Relaxed structures: P42/mnm TiO2(100) on F-43m ZnSe(100)

7 cells of TiO2(100) on 6 of ZnSe(100), with [01-1] along [001]; the film is strained by +3.5% and −2.8% in the plane and −0.6% along its normal. The learned potential PET-MAD placed the film on the substrate, for up to three pairs of terminations. DFT then relaxed up to 6 Å on each side of the interface, with the rest of the substrate held and the rest of the film rigid, and the same atoms of each slab alone.

The strained slab of P42/mnm TiO2(100) alone (112 O and 56 Ti atoms), relaxed in r2SCAN+rVV10:
168
Lattice="3.9914 3.9914 0 -11.9743 11.9743 0 0 0 32" pbc="T T F"
O 0.987 1.308 7.05
O -1.864 1.879 7.05
O -6.426 7.581 7.05
O -5.285 12.142 7.05
O -8.136 12.712 7.05
O -0.724 6.44 7.05
O -3.575 7.01 7.05
Ti -0.365 2.057 8.057
Ti 0.776 6.618 8.057
Ti -2.075 7.188 8.058
Ti -4.926 7.759 8.057
Ti -7.777 8.329 8.057
Ti -6.637 12.89 8.057
Ti -9.488 13.461 8.057
O 1.361 2.924 8.863
O -1.49 3.494 8.863
O -0.35 8.056 8.863
O -3.201 8.626 8.863
O -6.052 9.197 8.863
O -8.903 9.767 8.863
O -7.762 14.329 8.863
O -0.685 0.828 9.391
O 0.456 5.39 9.391
O -2.395 5.96 9.391
O -5.246 6.53 9.391
O -4.106 11.092 9.391
O -6.957 11.662 9.391
O -9.808 12.232 9.391
Ti 1.64 4.105 10.278
Ti -1.211 4.675 10.278
Ti -4.062 5.245 10.278
Ti -2.922 9.807 10.278
Ti -5.773 10.377 10.278
Ti -8.624 10.947 10.278
Ti -11.475 11.517 10.278
O 2.904 3.015 11.201
O 0.053 3.585 11.201
O -2.798 4.155 11.201
O -1.658 8.717 11.201
O -4.509 9.287 11.201
O -7.36 9.857 11.201
O -10.211 10.428 11.201
O 0.914 1.02 11.657
O 2.055 5.582 11.657
O -0.796 6.152 11.657
O -3.647 6.722 11.657
O -6.498 7.292 11.657
O -5.358 11.854 11.657
O -8.209 12.424 11.657
Ti -0.334 2.135 12.58
Ti 0.806 6.696 12.58
Ti -2.045 7.267 12.58
Ti -4.896 7.837 12.58
Ti -7.747 8.407 12.58
Ti -6.607 12.969 12.58
Ti -9.458 13.539 12.58
O 1.293 2.72 13.5
O -1.558 3.29 13.5
O -0.418 7.852 13.5
O -3.269 8.422 13.5
O -6.12 8.992 13.5
O -8.971 9.562 13.5
O -7.831 14.124 13.5
O -0.701 0.722 13.94
O 0.44 5.284 13.94
O -2.411 5.854 13.94
O -5.262 6.424 13.94
O -4.122 10.986 13.94
O -6.973 11.556 13.94
O -9.824 12.126 13.94
Ti 1.662 4.13 14.861
Ti -1.189 4.7 14.861
Ti -4.04 5.27 14.861
Ti -2.9 9.832 14.861
Ti -5.751 10.402 14.861
Ti -8.602 10.972 14.861
Ti -11.453 11.543 14.861
O 2.889 2.975 15.781
O 0.038 3.546 15.781
O -2.813 4.116 15.781
O -1.673 8.678 15.781
O -4.524 9.248 15.781
O -7.375 9.818 15.781
O -10.226 10.388 15.781
O 0.891 0.983 16.219
O 2.032 5.545 16.219
O -0.819 6.115 16.219
O -3.67 6.685 16.219
O -6.521 7.256 16.219
O -5.381 11.817 16.219
O -8.232 12.387 16.219
Ti -0.334 2.135 17.141
Ti 0.806 6.696 17.141
Ti -2.045 7.267 17.141
Ti -4.896 7.837 17.141
Ti -7.747 8.407 17.141
Ti -6.607 12.969 17.141
Ti -9.458 13.539 17.141
O 1.293 2.72 18.061
O -1.558 3.29 18.061
O -0.418 7.852 18.061
O -3.269 8.422 18.061
O -6.12 8.992 18.061
O -8.971 9.562 18.061
O -7.831 14.124 18.061
O -0.701 0.722 18.501
O 0.44 5.284 18.501
O -2.411 5.854 18.501
O -5.262 6.424 18.501
O -4.122 10.986 18.501
O -6.973 11.556 18.501
O -9.824 12.126 18.501
Ti 1.662 4.13 19.421
Ti -1.189 4.7 19.421
Ti -4.04 5.27 19.421
Ti -2.9 9.832 19.421
Ti -5.751 10.402 19.421
Ti -8.602 10.972 19.421
Ti -11.453 11.543 19.421
O 2.916 3.027 20.35
O 0.065 3.597 20.35
O -2.786 4.167 20.35
O -1.646 8.729 20.35
O -4.497 9.299 20.35
O -7.348 9.869 20.35
O -10.199 10.439 20.35
O 0.912 1.027 20.804
O 2.053 5.589 20.804
O -0.798 6.159 20.804
O -3.649 6.729 20.804
O -6.5 7.299 20.804
O -5.36 11.861 20.804
O -8.211 12.431 20.804
Ti -0.351 2.104 21.726
Ti 0.789 6.665 21.726
Ti -2.062 7.236 21.726
Ti -4.913 7.806 21.726
Ti -7.764 8.376 21.726
Ti -6.623 12.938 21.726
Ti -9.475 13.508 21.726
O 1.312 2.823 22.617
O -1.539 3.393 22.617
O -0.398 7.955 22.617
O -3.249 8.525 22.617
O -6.1 9.095 22.617
O -8.951 9.666 22.617
O -7.811 14.227 22.617
O -0.628 0.937 23.145
O 0.513 5.498 23.145
O -2.338 6.069 23.145
O -5.189 6.639 23.145
O -4.049 11.2 23.145
O -6.9 11.771 23.145
O -9.751 12.341 23.145
Ti 1.628 4.05 23.943
Ti -1.223 4.62 23.943
Ti -4.074 5.19 23.943
Ti -2.933 9.752 23.943
Ti -5.784 10.322 23.943
Ti -8.635 10.892 23.943
Ti -7.495 15.454 23.943
O 2.983 3.3 24.95
O 0.132 3.87 24.95
O -2.719 4.44 24.95
O -1.579 9.002 24.95
O -4.43 9.572 24.95
O -7.281 10.142 24.95
O -10.132 10.712 24.95

The interface (112 O, 42 Se, 56 Ti and 42 Zn atoms), relaxed in r2SCAN+rVV10:
252
Lattice="3.9914 3.9914 0 -11.9743 11.9743 0 0 0 51.84" pbc="T T F"
Se -0.01 1.993 6.569
Se -4.001 5.985 6.569
Se -7.993 9.976 6.569
Zn -0.003 0.492 8.295
Zn 0 3.499 8.291
Zn -3.995 4.484 8.295
Zn -3.992 7.491 8.291
Zn -7.986 8.475 8.295
Zn -7.983 11.482 8.291
Se -1.997 3.993 9.612
Se 1.991 3.994 9.615
Se -5.989 7.984 9.612
Se -2.001 7.985 9.615
Se -9.98 11.976 9.612
Se -5.992 11.976 9.615
Zn -1.974 5.989 11.042
Zn 1.976 5.99 11.044
Zn -5.965 9.981 11.042
Zn -2.016 9.982 11.044
Zn -9.957 13.972 11.042
Zn -6.007 13.973 11.044
Se 0 1.996 12.449
Se -3.991 5.987 12.449
Se 0 5.987 12.449
Se -7.983 9.979 12.449
Se -3.991 9.979 12.449
Se -7.983 13.97 12.449
Zn 0 0 13.86
Zn -3.991 3.991 13.86
Zn 0 3.991 13.86
Zn -7.983 7.983 13.86
Zn -3.991 7.983 13.86
Zn -7.983 11.974 13.86
Se -1.996 3.991 15.271
Se 1.996 3.991 15.271
Se -5.987 7.983 15.271
Se -1.996 7.983 15.271
Se -9.979 11.974 15.271
Se -5.987 11.974 15.271
Zn -1.996 1.996 16.682
Zn 1.996 1.996 16.682
Zn -5.987 5.987 16.682
Zn -1.996 5.987 16.682
Zn -9.979 9.979 16.682
Zn -5.987 9.979 16.682
Se 0 1.996 18.093
Se -3.991 5.987 18.093
Se 0 5.987 18.093
Se -7.983 9.979 18.093
Se -3.991 9.979 18.093
Se -7.983 13.97 18.093
Zn 0 0 19.505
Zn -3.991 3.991 19.505
Zn 0 3.991 19.505
Zn -7.983 7.983 19.505
Zn -3.991 7.983 19.505
Zn -7.983 11.974 19.505
Se 2.009 3.943 20.944
Se -2.005 3.96 20.932
Se -1.986 8.014 20.887
Se -5.966 8.067 20.886
Se -10.002 11.959 20.914
Se -5.99 11.967 20.904
Zn -2.036 6.014 22.244
Zn -5.966 6.059 22.212
Zn -1.806 1.93 22.349
Zn -6.071 13.951 22.323
Zn -5.972 10.03 22.39
Zn -10.036 13.909 22.396
Se -0.008 5.956 23.591
Se -4.014 6.138 23.71
Se -8.042 9.901 23.675
Se -3.852 10.074 23.696
Se -8.023 13.702 23.816
Se 0.029 2.118 23.906
Zn -3.664 4.021 24.708
Zn -11.682 11.91 24.703
Zn -4.346 8.098 25.076
Zn -7.65 7.954 25.272
Zn -7.796 11.569 25.456
Zn -0.416 4.896 25.661
Se -5.923 9.306 26.288
Se -10.123 11.224 26.361
Se -2.307 3.942 26.528
O -4.287 11.57 27.146
O -2.471 6.904 27.224
O -7.166 12.207 27.193
O 0.22 5.557 27.34
O -9.905 12.789 27.267
O -0.785 1.058 27.356
O -5.397 6.615 27.443
Ti 1.824 5.928 28.228
Ti -6.655 7.671 28.28
Ti -3.9 7.083 28.425
Ti -5.552 12.251 28.362
Ti 0.614 1.456 28.511
Ti -1.064 6.584 28.465
Ti -8.354 12.93 28.561
O -0.518 2.775 29.132
O -9.605 14.228 29.112
O 0.565 7.233 29.218
O -5.045 8.415 29.165
O -7.94 9.011 29.157
O -6.713 13.586 29.214
O -2.213 7.78 29.436
O 1.475 4.694 29.648
O -1.45 5.207 29.61
O -3.107 10.371 29.621
O -5.946 10.939 29.557
O -8.794 11.555 29.637
O -4.208 5.766 29.678
O -11.618 12.102 29.691
Ti 2.634 3.515 30.649
Ti -0.173 4.087 30.612
Ti -3.043 4.538 30.65
Ti -1.886 9.169 30.637
Ti -4.689 9.757 30.613
Ti -7.56 10.271 30.597
Ti -10.437 10.878 30.713
O 1.053 2.861 31.478
O -1.759 3.426 31.506
O -6.343 9.163 31.48
O -9.168 9.747 31.517
O -8.068 14.271 31.486
O -0.627 8.045 31.584
O -3.52 8.633 31.553
O 0.212 5.454 31.932
O -4.354 11.181 31.924
O -7.188 11.739 31.925
O 3.066 4.866 31.956
O -2.629 6.029 31.95
O -5.488 6.62 31.958
O -10.05 12.289 31.956
Ti 0.684 1.469 32.898
Ti 1.825 6.031 32.898
Ti -1.026 6.601 32.898
Ti -3.877 7.171 32.898
Ti -6.728 7.741 32.898
Ti -5.588 12.303 32.898
Ti -8.439 12.873 32.898
O -0.54 2.624 33.818
O 0.601 7.186 33.818
O -2.25 7.756 33.818
O -5.101 8.326 33.818
O -7.952 8.897 33.818
O -6.812 13.458 33.818
O -9.663 14.028 33.818
O 1.458 4.618 34.257
O -1.393 5.188 34.257
O -4.244 5.759 34.257
O -3.103 10.32 34.257
O -5.954 10.89 34.257
O -8.805 11.461 34.257
O -11.656 12.031 34.257
Ti 2.681 3.464 35.178
Ti -0.17 4.035 35.178
Ti -3.021 4.605 35.178
Ti -1.881 9.166 35.178
Ti -4.732 9.737 35.178
Ti -7.583 10.307 35.178
Ti -10.434 10.877 35.178
O 1.057 2.88 36.099
O -1.794 3.45 36.099
O -0.654 8.012 36.099
O -3.505 8.582 36.099
O -6.356 9.152 36.099
O -9.207 9.723 36.099
O -8.067 14.284 36.099
O 3.05 4.879 36.536
O 0.199 5.449 36.536
O -2.652 6.02 36.536
O -5.503 6.59 36.536
O -4.362 11.152 36.536
O -7.213 11.722 36.536
O -10.065 12.292 36.536
Ti 0.684 1.469 37.458
Ti 1.825 6.031 37.458
Ti -1.026 6.601 37.458
Ti -3.877 7.171 37.458
Ti -6.728 7.741 37.458
Ti -5.588 12.303 37.458
Ti -8.439 12.873 37.458
O -0.54 2.624 38.378
O 0.601 7.186 38.378
O -2.25 7.756 38.378
O -5.101 8.326 38.378
O -7.952 8.897 38.378
O -6.812 13.458 38.378
O -9.663 14.028 38.378
O 1.458 4.618 38.818
O -1.393 5.188 38.818
O -4.244 5.759 38.818
O -3.103 10.32 38.818
O -5.954 10.89 38.818
O -8.805 11.461 38.818
O -11.656 12.031 38.818
Ti 2.681 3.464 39.739
Ti -0.17 4.035 39.739
Ti -3.021 4.605 39.739
Ti -1.881 9.166 39.739
Ti -4.732 9.737 39.739
Ti -7.583 10.307 39.739
Ti -10.434 10.877 39.739
O 1.083 2.931 40.667
O -1.768 3.502 40.667
O -0.627 8.063 40.667
O -3.478 8.633 40.667
O -6.329 9.204 40.667
O -9.18 9.774 40.667
O -8.04 14.335 40.667
O -0.92 0.932 41.121
O 0.22 5.493 41.121
O -2.631 6.064 41.121
O -5.482 6.634 41.121
O -4.341 11.195 41.121
O -7.192 11.765 41.121
O -10.043 12.336 41.121
Ti 0.667 1.438 42.043
Ti 1.808 6 42.043
Ti -1.043 6.57 42.043
Ti -3.894 7.14 42.043
Ti -6.745 7.71 42.043
Ti -5.605 12.272 42.043
Ti -8.456 12.842 42.043
O -0.52 2.728 42.934
O 0.62 7.289 42.934
O -2.231 7.86 42.934
O -5.082 8.43 42.934
O -7.933 9 42.934
O -6.792 13.562 42.934
O -9.643 14.132 42.934
O 1.531 4.833 43.463
O -1.32 5.403 43.463
O -4.171 5.973 43.463
O -3.03 10.535 43.463
O -5.881 11.105 43.463
O -8.732 11.675 43.463
O -11.584 12.245 43.463
Ti 2.647 3.384 44.26
Ti -0.204 3.955 44.26
Ti -3.055 4.525 44.26
Ti -1.915 9.086 44.26
Ti -4.766 9.656 44.26
Ti -7.617 10.227 44.26
Ti -10.468 10.797 44.26
O 1.151 3.204 45.268
O -1.7 3.775 45.268
O -0.56 8.336 45.268
O -3.411 8.906 45.268
O -6.262 9.477 45.268
O -9.113 10.047 45.268
O -7.973 14.608 45.268
